Relaxed structures from a DFT study of the reaction Pb (adatom) + Si (top layer) → Pb (top layer) + Si (adatom) (incorporation of an adatom) on clean Si(001)-2×1

They can include metastable forms and reference structures, such as a clean host or a free molecule. Learned potentials proposed many of the starting structures, and made any amorphous part.

A slab (H32PbSi112), relaxed in r2SCAN+rVV10 with the first 64 atoms held:
145
Lattice="15.3748 0 0 0 15.3748 0 0 0 25" pbc="T T F"
H 1.922 0.789 6
H 5.766 0.789 6
H 9.609 0.789 6
H 13.453 0.789 6
H 1.922 3.055 6
H 5.766 3.055 6
H 9.609 3.055 6
H 13.453 3.055 6
H 1.922 4.633 6
H 5.766 4.633 6
H 9.609 4.633 6
H 13.453 4.633 6
H 1.922 6.899 6
H 5.766 6.899 6
H 9.609 6.899 6
H 13.453 6.899 6
H 1.922 8.476 6
H 5.766 8.476 6
H 9.609 8.476 6
H 13.453 8.476 6
H 1.922 10.742 6
H 5.766 10.742 6
H 9.609 10.742 6
H 13.453 10.742 6
H 1.922 12.32 6
H 5.766 12.32 6
H 9.609 12.32 6
H 13.453 12.32 6
H 1.922 14.586 6
H 5.766 14.586 6
H 9.609 14.586 6
H 13.453 14.586 6
Si 1.922 1.922 6.968
Si 5.766 1.922 6.968
Si 9.609 1.922 6.968
Si 13.453 1.922 6.968
Si 1.922 5.766 6.968
Si 5.766 5.766 6.968
Si 9.609 5.766 6.968
Si 13.453 5.766 6.968
Si 1.922 9.609 6.968
Si 5.766 9.609 6.968
Si 9.609 9.609 6.968
Si 13.453 9.609 6.968
Si 1.922 13.453 6.968
Si 5.766 13.453 6.968
Si 9.609 13.453 6.968
Si 13.453 13.453 6.968
Si 0 1.922 8.327
Si 3.844 1.922 8.327
Si 7.687 1.922 8.327
Si 11.531 1.922 8.327
Si 0 5.766 8.327
Si 3.844 5.766 8.327
Si 7.687 5.766 8.327
Si 11.531 5.766 8.327
Si 0 9.609 8.327
Si 3.844 9.609 8.327
Si 7.687 9.609 8.327
Si 11.531 9.609 8.327
Si 0 13.453 8.327
Si 3.844 13.453 8.327
Si 7.687 13.453 8.327
Si 11.531 13.453 8.327
Si 3.858 0.006 9.691
Si 7.617 0 9.681
Si 11.545 -0.001 9.682
Si 15.326 0.008 9.696
Si 3.894 3.839 9.669
Si 7.7 3.836 9.673
Si 11.581 3.844 9.683
Si 15.358 3.839 9.678
Si 3.856 7.685 9.688
Si 7.642 7.698 9.667
Si 11.544 7.691 9.677
Si 15.316 7.688 9.679
Si 3.896 11.533 9.686
Si 7.665 11.521 9.708
Si 11.58 11.529 9.69
Si 15.373 11.53 9.693
Si 1.945 3.86 10.944
Si 9.585 7.691 10.942
Si 9.573 15.37 10.933
Si 1.906 0.024 10.98
Si 9.644 3.868 10.979
Si 1.885 7.705 10.958
Si 1.96 11.515 10.978
Si 9.636 11.499 10.984
Si 5.804 3.798 11.069
Si 13.475 3.836 11.117
Si 5.762 7.716 11.1
Si 13.42 7.703 11.115
Si 13.481 11.544 11.124
Si 5.73 15.365 11.147
Si 13.423 15.371 11.135
Si 5.766 11.515 11.155
Si 9.604 1.915 12.269
Si 1.95 1.974 12.316
Si 1.851 5.771 12.272
Si 9.581 5.809 12.31
Si 1.948 9.595 12.329
Si 9.593 9.561 12.328
Si 1.931 13.46 12.283
Si 9.6 13.452 12.274
Si 5.831 5.736 12.375
Si 5.787 1.921 12.544
Si 13.431 1.919 12.534
Si 13.415 5.767 12.485
Si 13.466 9.628 12.517
Si 13.455 13.457 12.548
Si 5.72 9.596 12.577
Si 5.761 13.445 12.558
Si 3.822 5.76 13.547
Si 0.074 1.825 13.799
Si 7.794 1.77 13.814
Si 11.417 2.028 13.807
Si 11.441 5.697 13.785
Si 7.72 5.804 13.787
Si 0.011 5.931 13.778
Si 0.089 9.501 13.798
Si 7.738 9.541 13.818
Si 11.471 9.7 13.799
Si 3.742 13.326 13.825
Si 11.426 13.359 13.801
Si 0.112 13.55 13.798
Si 7.784 13.578 13.815
Si 3.794 2.035 13.857
Si 3.708 9.554 13.898
Si 8.658 3.809 14.463
Si 0.808 3.902 14.504
Si 0.982 11.511 14.539
Si 8.663 11.546 14.485
Si 10.533 0.003 14.551
Si 2.871 15.369 14.568
Si 10.7 7.703 14.674
Si 3.108 4.005 15.033
Si 2.908 7.54 14.974
Si 0.64 0.007 15.228
Si 10.874 3.868 15.221
Si 3.194 11.482 15.234
Si 10.884 11.526 15.221
Si 0.527 7.689 15.279
Si 8.307 15.362 15.296
Pb 8.127 7.649 15.805
Si 4.302 5.879 15.901

A slab (H32PbSi112), relaxed in r2SCAN+rVV10 with the first 64 atoms held:
145
Lattice="15.3748 0 0 0 15.3748 0 0 0 25" pbc="T T F"
H 1.922 0.789 6
H 5.766 0.789 6
H 9.609 0.789 6
H 13.453 0.789 6
H 1.922 3.055 6
H 5.766 3.055 6
H 9.609 3.055 6
H 13.453 3.055 6
H 1.922 4.633 6
H 5.766 4.633 6
H 9.609 4.633 6
H 13.453 4.633 6
H 1.922 6.899 6
H 5.766 6.899 6
H 9.609 6.899 6
H 13.453 6.899 6
H 1.922 8.476 6
H 5.766 8.476 6
H 9.609 8.476 6
H 13.453 8.476 6
H 1.922 10.742 6
H 5.766 10.742 6
H 9.609 10.742 6
H 13.453 10.742 6
H 1.922 12.32 6
H 5.766 12.32 6
H 9.609 12.32 6
H 13.453 12.32 6
H 1.922 14.586 6
H 5.766 14.586 6
H 9.609 14.586 6
H 13.453 14.586 6
Si 1.922 1.922 6.968
Si 5.766 1.922 6.968
Si 9.609 1.922 6.968
Si 13.453 1.922 6.968
Si 1.922 5.766 6.968
Si 5.766 5.766 6.968
Si 9.609 5.766 6.968
Si 13.453 5.766 6.968
Si 1.922 9.609 6.968
Si 5.766 9.609 6.968
Si 9.609 9.609 6.968
Si 13.453 9.609 6.968
Si 1.922 13.453 6.968
Si 5.766 13.453 6.968
Si 9.609 13.453 6.968
Si 13.453 13.453 6.968
Si 0 1.922 8.327
Si 3.844 1.922 8.327
Si 7.687 1.922 8.327
Si 11.531 1.922 8.327
Si 0 5.766 8.327
Si 3.844 5.766 8.327
Si 7.687 5.766 8.327
Si 11.531 5.766 8.327
Si 0 9.609 8.327
Si 3.844 9.609 8.327
Si 7.687 9.609 8.327
Si 11.531 9.609 8.327
Si 0 13.453 8.327
Si 3.844 13.453 8.327
Si 7.687 13.453 8.327
Si 11.531 13.453 8.327
Si 3.895 0.003 9.688
Si 7.656 0.005 9.694
Si 11.598 -0.001 9.675
Si 15.371 0.004 9.698
Si 3.843 3.844 9.683
Si 7.647 3.837 9.671
Si 11.541 3.84 9.68
Si 15.313 3.842 9.681
Si 3.901 7.687 9.682
Si 7.691 7.698 9.668
Si 11.58 7.69 9.685
Si 15.353 7.691 9.682
Si 3.857 11.527 9.685
Si 7.632 11.527 9.693
Si 11.548 11.532 9.684
Si 15.33 11.525 9.692
Si 9.641 0.001 10.925
Si 1.943 7.672 10.945
Si 1.96 0.023 10.982
Si 1.879 3.828 10.963
Si 9.587 3.847 10.959
Si 9.631 7.688 10.965
Si 1.908 11.511 10.978
Si 9.59 11.523 10.961
Si 5.75 3.802 11.083
Si 13.417 3.822 11.118
Si 5.819 7.718 11.097
Si 13.468 7.689 11.128
Si 5.728 11.546 11.137
Si 13.431 11.543 11.127
Si 13.48 15.373 11.135
Si 5.768 0.024 11.157
Si 1.946 1.941 12.338
Si 9.61 1.912 12.265
Si 1.842 5.765 12.277
Si 9.589 5.769 12.302
Si 1.945 9.561 12.313
Si 9.608 9.603 12.309
Si 1.932 13.449 12.282
Si 9.618 13.462 12.259
Si 5.822 5.751 12.391
Si 13.447 1.912 12.542
Si 13.396 5.747 12.498
Si 5.769 9.621 12.541
Si 13.43 9.624 12.521
Si 5.756 13.469 12.549
Si 13.456 13.455 12.548
Si 5.72 1.946 12.586
Si 3.811 5.76 13.555
Si 11.425 1.813 13.799
Si 0.083 2.031 13.808
Si 7.778 1.995 13.779
Si 7.736 5.51 13.753
Si -0.002 5.598 13.785
Si 11.431 5.887 13.821
Si 11.451 9.482 13.838
Si 0.069 9.711 13.79
Si 7.77 9.868 13.774
Si 0.113 13.357 13.797
Si 7.793 13.398 13.775
Si 3.742 13.585 13.824
Si 11.43 13.564 13.799
Si 3.706 1.985 13.911
Si 3.783 9.499 13.858
Si 0.983 0.021 14.542
Si 8.69 0.013 14.516
Si 10.525 3.845 14.511
Si 0.791 7.631 14.499
Si 10.542 11.529 14.515
Si 2.87 11.542 14.566
Pb 8.638 7.675 14.949
Si 2.91 3.997 14.994
Si 3.094 7.527 15.029
Si 3.194 0.05 15.238
Si 8.296 3.774 15.232
Si 0.639 11.524 15.227
Si 8.318 11.621 15.237
Si 10.91 0.002 15.271
Si 0.529 3.845 15.285
Si 11.33 7.676 15.416
Si 4.305 5.671 15.907

A slab (H32PbSi112), relaxed in r2SCAN+rVV10 with the first 64 atoms held:
145
Lattice="15.3748 0 0 0 15.3748 0 0 0 25" pbc="T T F"
H 1.922 0.789 6
H 5.766 0.789 6
H 9.609 0.789 6
H 13.453 0.789 6
H 1.922 3.055 6
H 5.766 3.055 6
H 9.609 3.055 6
H 13.453 3.055 6
H 1.922 4.633 6
H 5.766 4.633 6
H 9.609 4.633 6
H 13.453 4.633 6
H 1.922 6.899 6
H 5.766 6.899 6
H 9.609 6.899 6
H 13.453 6.899 6
H 1.922 8.476 6
H 5.766 8.476 6
H 9.609 8.476 6
H 13.453 8.476 6
H 1.922 10.742 6
H 5.766 10.742 6
H 9.609 10.742 6
H 13.453 10.742 6
H 1.922 12.32 6
H 5.766 12.32 6
H 9.609 12.32 6
H 13.453 12.32 6
H 1.922 14.586 6
H 5.766 14.586 6
H 9.609 14.586 6
H 13.453 14.586 6
Si 1.922 1.922 6.968
Si 5.766 1.922 6.968
Si 9.609 1.922 6.968
Si 13.453 1.922 6.968
Si 1.922 5.766 6.968
Si 5.766 5.766 6.968
Si 9.609 5.766 6.968
Si 13.453 5.766 6.968
Si 1.922 9.609 6.968
Si 5.766 9.609 6.968
Si 9.609 9.609 6.968
Si 13.453 9.609 6.968
Si 1.922 13.453 6.968
Si 5.766 13.453 6.968
Si 9.609 13.453 6.968
Si 13.453 13.453 6.968
Si 0 1.922 8.327
Si 3.844 1.922 8.327
Si 7.687 1.922 8.327
Si 11.531 1.922 8.327
Si 0 5.766 8.327
Si 3.844 5.766 8.327
Si 7.687 5.766 8.327
Si 11.531 5.766 8.327
Si 0 9.609 8.327
Si 3.844 9.609 8.327
Si 7.687 9.609 8.327
Si 11.531 9.609 8.327
Si 0 13.453 8.327
Si 3.844 13.453 8.327
Si 7.687 13.453 8.327
Si 11.531 13.453 8.327
Si 7.677 0.008 9.693
Si 11.581 0.009 9.695
Si 15.345 0.001 9.69
Si 3.855 3.838 9.673
Si 7.639 3.842 9.685
Si 11.548 3.844 9.68
Si 15.334 3.832 9.659
Si 3.902 7.691 9.674
Si 7.666 7.691 9.687
Si 11.579 7.686 9.685
Si 15.372 7.697 9.669
Si 3.864 11.534 9.685
Si 7.65 11.523 9.707
Si 11.536 11.528 9.703
Si 15.306 11.529 9.686
Si 3.895 15.372 9.672
Si 1.895 3.841 10.938
Si 1.954 7.688 10.939
Si 1.891 11.53 10.937
Si 1.945 15.37 10.936
Si 9.633 0.034 10.987
Si 9.591 3.881 10.964
Si 9.626 7.728 10.964
Si 9.595 11.497 11.018
Si 5.732 3.833 11.11
Si 13.456 3.806 11.086
Si 5.776 7.703 11.127
Si 13.495 7.716 11.096
Si 5.741 11.524 11.14
Si 5.78 15.357 11.119
Si 13.468 0 11.158
Si 13.418 11.522 11.151
Si 1.921 1.918 12.26
Si 9.677 1.988 12.331
Si 1.904 5.764 12.263
Si 9.526 5.812 12.285
Si 1.923 9.61 12.267
Si 1.923 13.451 12.265
Si 9.623 13.464 12.295
Si 13.529 5.756 12.399
Si 9.59 9.576 12.395
Si 5.719 1.904 12.507
Si 5.705 5.752 12.484
Si 5.762 13.453 12.545
Si 13.457 1.929 12.565
Si 5.782 9.617 12.558
Si 13.448 9.595 12.565
Si 13.452 13.444 12.56
Si 11.501 5.748 13.543
Si 3.725 1.803 13.803
Si 7.725 1.878 13.782
Si 0.114 2.028 13.799
Si 0.078 5.658 13.792
Si 3.72 5.87 13.782
Si 7.675 5.856 13.762
Si 3.745 9.493 13.791
Si 0.108 9.716 13.797
Si 0.111 13.34 13.805
Si 7.788 13.364 13.81
Si 11.431 13.528 13.823
Si 3.737 13.554 13.8
Si 11.462 1.909 13.89
Si 11.469 9.425 13.915
Si 7.763 9.595 13.863
Si 8.603 3.89 14.447
Si 2.843 3.842 14.518
Si 0.977 7.681 14.526
Si 2.863 11.518 14.534
Si 8.771 15.328 14.543
Si 0.994 15.371 14.536
Si 10.532 11.481 14.569
Si 10.905 3.946 15.028
Si 10.759 7.466 15.1
Si 0.618 3.85 15.248
Si 3.208 7.679 15.25
Si 8.307 11.509 15.156
Si 10.972 0.006 15.263
Si 0.639 11.525 15.26
Si 3.218 15.365 15.265
Pb 8.057 7.668 15.786
Si 12.212 5.76 15.85

A slab (H32PbSi112), relaxed in r2SCAN+rVV10 with the first 64 atoms held:
145
Lattice="15.3748 0 0 0 15.3748 0 0 0 25" pbc="T T F"
H 1.922 0.789 6
H 5.766 0.789 6
H 9.609 0.789 6
H 13.453 0.789 6
H 1.922 3.055 6
H 5.766 3.055 6
H 9.609 3.055 6
H 13.453 3.055 6
H 1.922 4.633 6
H 5.766 4.633 6
H 9.609 4.633 6
H 13.453 4.633 6
H 1.922 6.899 6
H 5.766 6.899 6
H 9.609 6.899 6
H 13.453 6.899 6
H 1.922 8.476 6
H 5.766 8.476 6
H 9.609 8.476 6
H 13.453 8.476 6
H 1.922 10.742 6
H 5.766 10.742 6
H 9.609 10.742 6
H 13.453 10.742 6
H 1.922 12.32 6
H 5.766 12.32 6
H 9.609 12.32 6
H 13.453 12.32 6
H 1.922 14.586 6
H 5.766 14.586 6
H 9.609 14.586 6
H 13.453 14.586 6
Si 1.922 1.922 6.968
Si 5.766 1.922 6.968
Si 9.609 1.922 6.968
Si 13.453 1.922 6.968
Si 1.922 5.766 6.968
Si 5.766 5.766 6.968
Si 9.609 5.766 6.968
Si 13.453 5.766 6.968
Si 1.922 9.609 6.968
Si 5.766 9.609 6.968
Si 9.609 9.609 6.968
Si 13.453 9.609 6.968
Si 1.922 13.453 6.968
Si 5.766 13.453 6.968
Si 9.609 13.453 6.968
Si 13.453 13.453 6.968
Si 0 1.922 8.327
Si 3.844 1.922 8.327
Si 7.687 1.922 8.327
Si 11.531 1.922 8.327
Si 0 5.766 8.327
Si 3.844 5.766 8.327
Si 7.687 5.766 8.327
Si 11.531 5.766 8.327
Si 0 9.609 8.327
Si 3.844 9.609 8.327
Si 7.687 9.609 8.327
Si 11.531 9.609 8.327
Si 0 13.453 8.327
Si 3.844 13.453 8.327
Si 7.687 13.453 8.327
Si 11.531 13.453 8.327
Si 3.894 0.003 9.673
Si 15.346 -0.001 9.689
Si 3.865 3.841 9.685
Si 11.536 3.847 9.702
Si 15.306 3.846 9.685
Si 7.65 3.852 9.708
Si 3.902 7.683 9.674
Si 7.664 7.683 9.688
Si 11.578 7.689 9.684
Si 15.372 7.678 9.668
Si 3.855 11.537 9.672
Si 7.638 11.533 9.685
Si 11.549 11.53 9.679
Si 15.335 11.543 9.658
Si 7.675 15.367 9.694
Si 11.58 15.365 9.696
Si 1.945 0.003 10.937
Si 1.891 3.844 10.936
Si 1.954 7.687 10.939
Si 1.896 11.533 10.937
Si 9.596 3.878 11.02
Si 9.624 7.648 10.963
Si 9.592 11.491 10.962
Si 9.632 15.34 10.988
Si 5.778 0.018 11.121
Si 5.742 3.85 11.143
Si 13.419 3.854 11.149
Si 5.775 7.671 11.13
Si 13.495 7.661 11.093
Si 5.731 11.541 11.11
Si 13.457 11.568 11.085
Si 13.468 15.373 11.156
Si 1.92 1.924 12.264
Si 9.625 1.91 12.297
Si 1.921 5.765 12.265
Si 1.904 9.611 12.262
Si 9.526 9.563 12.286
Si 9.679 13.382 12.329
Si 1.922 13.455 12.26
Si 9.591 5.801 12.395
Si 13.53 9.62 12.397
Si 5.759 1.922 12.548
Si 5.703 9.622 12.485
Si 5.717 13.469 12.507
Si 13.454 1.929 12.554
Si 5.777 5.757 12.561
Si 13.448 5.782 12.56
Si 13.46 13.445 12.564
Si 11.502 9.63 13.542
Si 3.732 1.825 13.802
Si 11.437 1.842 13.819
Si 0.107 2.031 13.802
Si 7.786 2.003 13.812
Si 0.104 5.66 13.794
Si 3.739 5.879 13.793
Si 3.719 9.506 13.783
Si 7.674 9.521 13.762
Si 0.078 9.718 13.791
Si 0.116 13.343 13.798
Si 7.726 13.496 13.778
Si 3.723 13.573 13.805
Si 7.762 5.79 13.861
Si 11.471 5.956 13.91
Si 11.464 13.462 13.886
Si 8.604 11.486 14.446
Si 0.993 0.002 14.535
Si 8.776 0.043 14.54
Si 2.843 3.857 14.532
Si 0.974 7.694 14.524
Si 2.84 11.534 14.521
Si 10.561 3.893 14.571
Si 10.905 11.429 15.029
Si 8.334 3.87 15.12
Si 10.76 7.912 15.099
Si 3.204 7.697 15.248
Si 3.216 0.012 15.266
Si 0.619 3.849 15.26
Si 0.614 11.524 15.254
Si 10.976 15.365 15.256
Pb 8.059 7.712 15.788
Si 12.216 9.615 15.848

A slab (H32PbSi112), relaxed in r2SCAN+rVV10 with the first 64 atoms held:
145
Lattice="15.3748 0 0 0 15.3748 0 0 0 25" pbc="T T F"
H 1.922 0.789 6
H 5.766 0.789 6
H 9.609 0.789 6
H 13.453 0.789 6
H 1.922 3.055 6
H 5.766 3.055 6
H 9.609 3.055 6
H 13.453 3.055 6
H 1.922 4.633 6
H 5.766 4.633 6
H 9.609 4.633 6
H 13.453 4.633 6
H 1.922 6.899 6
H 5.766 6.899 6
H 9.609 6.899 6
H 13.453 6.899 6
H 1.922 8.476 6
H 5.766 8.476 6
H 9.609 8.476 6
H 13.453 8.476 6
H 1.922 10.742 6
H 5.766 10.742 6
H 9.609 10.742 6
H 13.453 10.742 6
H 1.922 12.32 6
H 5.766 12.32 6
H 9.609 12.32 6
H 13.453 12.32 6
H 1.922 14.586 6
H 5.766 14.586 6
H 9.609 14.586 6
H 13.453 14.586 6
Si 1.922 1.922 6.968
Si 5.766 1.922 6.968
Si 9.609 1.922 6.968
Si 13.453 1.922 6.968
Si 1.922 5.766 6.968
Si 5.766 5.766 6.968
Si 9.609 5.766 6.968
Si 13.453 5.766 6.968
Si 1.922 9.609 6.968
Si 5.766 9.609 6.968
Si 9.609 9.609 6.968
Si 13.453 9.609 6.968
Si 1.922 13.453 6.968
Si 5.766 13.453 6.968
Si 9.609 13.453 6.968
Si 13.453 13.453 6.968
Si 0 1.922 8.327
Si 3.844 1.922 8.327
Si 7.687 1.922 8.327
Si 11.531 1.922 8.327
Si 0 5.766 8.327
Si 3.844 5.766 8.327
Si 7.687 5.766 8.327
Si 11.531 5.766 8.327
Si 0 9.609 8.327
Si 3.844 9.609 8.327
Si 7.687 9.609 8.327
Si 11.531 9.609 8.327
Si 0 13.453 8.327
Si 3.844 13.453 8.327
Si 7.687 13.453 8.327
Si 11.531 13.453 8.327
Si 7.62 0.001 9.678
Si 3.887 3.847 9.689
Si 7.679 3.846 9.691
Si 11.586 3.847 9.693
Si 15.359 3.847 9.687
Si 3.869 7.684 9.683
Si 7.633 7.685 9.678
Si 11.531 7.677 9.662
Si 15.326 7.688 9.671
Si 3.905 11.536 9.677
Si 7.688 11.531 9.688
Si 11.571 11.539 9.671
Si 15.373 11.532 9.683
Si 3.844 15.371 9.697
Si 11.558 15.37 9.698
Si 15.317 15.372 9.692
Si 1.903 7.705 10.942
Si 9.585 7.687 10.945
Si 9.574 15.371 10.935
Si 1.935 3.863 10.976
Si 9.639 3.867 10.98
Si 9.645 11.508 10.98
Si 1.964 11.55 10.96
Si 1.88 15.353 10.982
Si 5.734 0.002 11.134
Si 5.785 3.827 11.121
Si 13.487 3.827 11.138
Si 5.751 7.687 11.131
Si 13.414 7.656 11.074
Si 5.799 11.557 11.112
Si 13.465 11.573 11.083
Si 13.442 15.351 11.167
Si 1.909 1.927 12.283
Si 9.6 1.917 12.273
Si 1.894 5.815 12.308
Si 9.593 5.806 12.315
Si 1.996 9.613 12.272
Si 9.62 9.567 12.315
Si 1.896 13.436 12.338
Si 9.609 13.455 12.281
Si 13.395 9.613 12.37
Si 5.761 1.918 12.548
Si 5.778 5.742 12.512
Si 13.451 5.763 12.519
Si 5.811 9.637 12.49
Si 5.77 13.465 12.543
Si 13.455 1.909 12.558
Si 13.491 13.424 12.594
Si 0.026 9.611 13.548
Si 0.099 1.789 13.826
Si 7.781 1.782 13.814
Si 3.728 2.016 13.797
Si 11.423 2.013 13.801
Si 3.77 5.66 13.786
Si 11.458 5.675 13.793
Si 7.753 5.817 13.817
Si 0.055 5.875 13.848
Si 7.775 9.572 13.798
Si 11.503 9.702 13.785
Si 3.836 9.778 13.779
Si 3.758 13.341 13.809
Si 11.44 13.346 13.806
Si 7.784 13.593 13.817
Si 0.135 13.388 13.911
Si 8.671 3.807 14.478
Si 3.047 7.741 14.491
Si 8.691 11.575 14.478
Si 2.863 15.352 14.545
Si 0.972 3.833 14.563
Si 10.538 15.363 14.552
Si 10.752 7.701 14.659
Si 0.745 7.845 15.021
Si 0.931 11.375 14.988
Si 3.203 3.85 15.227
Si 10.889 3.847 15.228
Si 10.915 11.515 15.228
Si 0.65 15.323 15.237
Si 8.31 0 15.291
Si 3.312 11.527 15.287
Pb 8.204 7.707 15.802
Si 14.909 9.702 15.898

A slab (H32PbSi112), relaxed in r2SCAN+rVV10 with the first 64 atoms held:
145
Lattice="15.3748 0 0 0 15.3748 0 0 0 25" pbc="T T F"
H 1.922 0.789 6
H 5.766 0.789 6
H 9.609 0.789 6
H 13.453 0.789 6
H 1.922 3.055 6
H 5.766 3.055 6
H 9.609 3.055 6
H 13.453 3.055 6
H 1.922 4.633 6
H 5.766 4.633 6
H 9.609 4.633 6
H 13.453 4.633 6
H 1.922 6.899 6
H 5.766 6.899 6
H 9.609 6.899 6
H 13.453 6.899 6
H 1.922 8.476 6
H 5.766 8.476 6
H 9.609 8.476 6
H 13.453 8.476 6
H 1.922 10.742 6
H 5.766 10.742 6
H 9.609 10.742 6
H 13.453 10.742 6
H 1.922 12.32 6
H 5.766 12.32 6
H 9.609 12.32 6
H 13.453 12.32 6
H 1.922 14.586 6
H 5.766 14.586 6
H 9.609 14.586 6
H 13.453 14.586 6
Si 1.922 1.922 6.968
Si 5.766 1.922 6.968
Si 9.609 1.922 6.968
Si 13.453 1.922 6.968
Si 1.922 5.766 6.968
Si 5.766 5.766 6.968
Si 9.609 5.766 6.968
Si 13.453 5.766 6.968
Si 1.922 9.609 6.968
Si 5.766 9.609 6.968
Si 9.609 9.609 6.968
Si 13.453 9.609 6.968
Si 1.922 13.453 6.968
Si 5.766 13.453 6.968
Si 9.609 13.453 6.968
Si 13.453 13.453 6.968
Si 0 1.922 8.327
Si 3.844 1.922 8.327
Si 7.687 1.922 8.327
Si 11.531 1.922 8.327
Si 0 5.766 8.327
Si 3.844 5.766 8.327
Si 7.687 5.766 8.327
Si 11.531 5.766 8.327
Si 0 9.609 8.327
Si 3.844 9.609 8.327
Si 7.687 9.609 8.327
Si 11.531 9.609 8.327
Si 0 13.453 8.327
Si 3.844 13.453 8.327
Si 7.687 13.453 8.327
Si 11.531 13.453 8.327
Si 3.858 -0.001 9.682
Si 7.634 0.008 9.697
Si 11.539 0.009 9.699
Si 15.308 -0.001 9.683
Si -0.001 3.833 9.665
Si 3.895 3.835 9.668
Si 7.665 3.839 9.682
Si 11.578 3.844 9.682
Si 3.862 7.69 9.679
Si 7.629 7.689 9.686
Si 11.549 7.689 9.681
Si 15.332 7.697 9.661
Si 3.905 11.535 9.676
Si 7.693 11.526 9.707
Si 11.581 11.527 9.7
Si 15.349 11.529 9.693
Si 1.951 3.843 10.939
Si 1.896 7.69 10.935
Si 1.952 11.53 10.937
Si 1.89 15.37 10.938
Si 9.581 0.032 10.991
Si 9.623 3.876 10.958
Si 9.586 7.724 10.952
Si 9.652 11.496 11.016
Si 5.772 3.823 11.114
Si 13.496 3.813 11.089
Si 5.732 7.697 11.131
Si 13.455 7.72 11.091
Si 5.788 11.536 11.127
Si 5.733 15.365 11.14
Si 13.421 15.365 11.148
Si 13.47 11.515 11.157
Si 1.924 1.918 12.26
Si 9.621 1.991 12.341
Si 1.903 5.768 12.26
Si 9.526 5.808 12.262
Si 1.924 9.609 12.265
Si 1.923 13.45 12.267
Si 9.616 13.464 12.299
Si 13.527 5.764 12.4
Si 9.647 9.565 12.383
Si 5.744 1.91 12.545
Si 13.477 1.922 12.543
Si 5.701 5.743 12.486
Si 5.763 9.628 12.533
Si 13.441 9.591 12.575
Si 5.767 13.449 12.553
Si 13.453 13.442 12.56
Si 11.49 5.754 13.531
Si 7.689 5.816 13.737
Si 0.118 1.804 13.8
Si 3.724 2.026 13.806
Si 3.715 5.655 13.784
Si 0.078 5.868 13.789
Si 0.108 9.489 13.796
Si 7.753 9.53 13.819
Si 3.741 9.716 13.794
Si 3.738 13.342 13.805
Si 11.439 13.321 13.838
Si 0.11 13.549 13.803
Si 7.792 13.553 13.818
Si 7.743 1.76 13.852
Si 11.485 2.012 13.855
Si 11.453 9.535 13.913
Si 0.972 3.847 14.524
Si 8.529 3.824 14.461
Si 2.846 7.688 14.523
Si 0.991 11.516 14.537
Si 8.675 11.523 14.503
Si 2.847 15.367 14.541
Si 10.558 15.353 14.586
Si 10.834 3.98 15.033
Si 10.842 7.511 15.06
Si 10.882 11.469 15.227
Si 3.198 3.85 15.256
Si 0.616 7.674 15.252
Si 3.216 11.524 15.259
Si 8.324 15.344 15.277
Si 0.622 15.365 15.265
Si 12.218 5.749 15.847
Pb 8.159 7.62 15.773
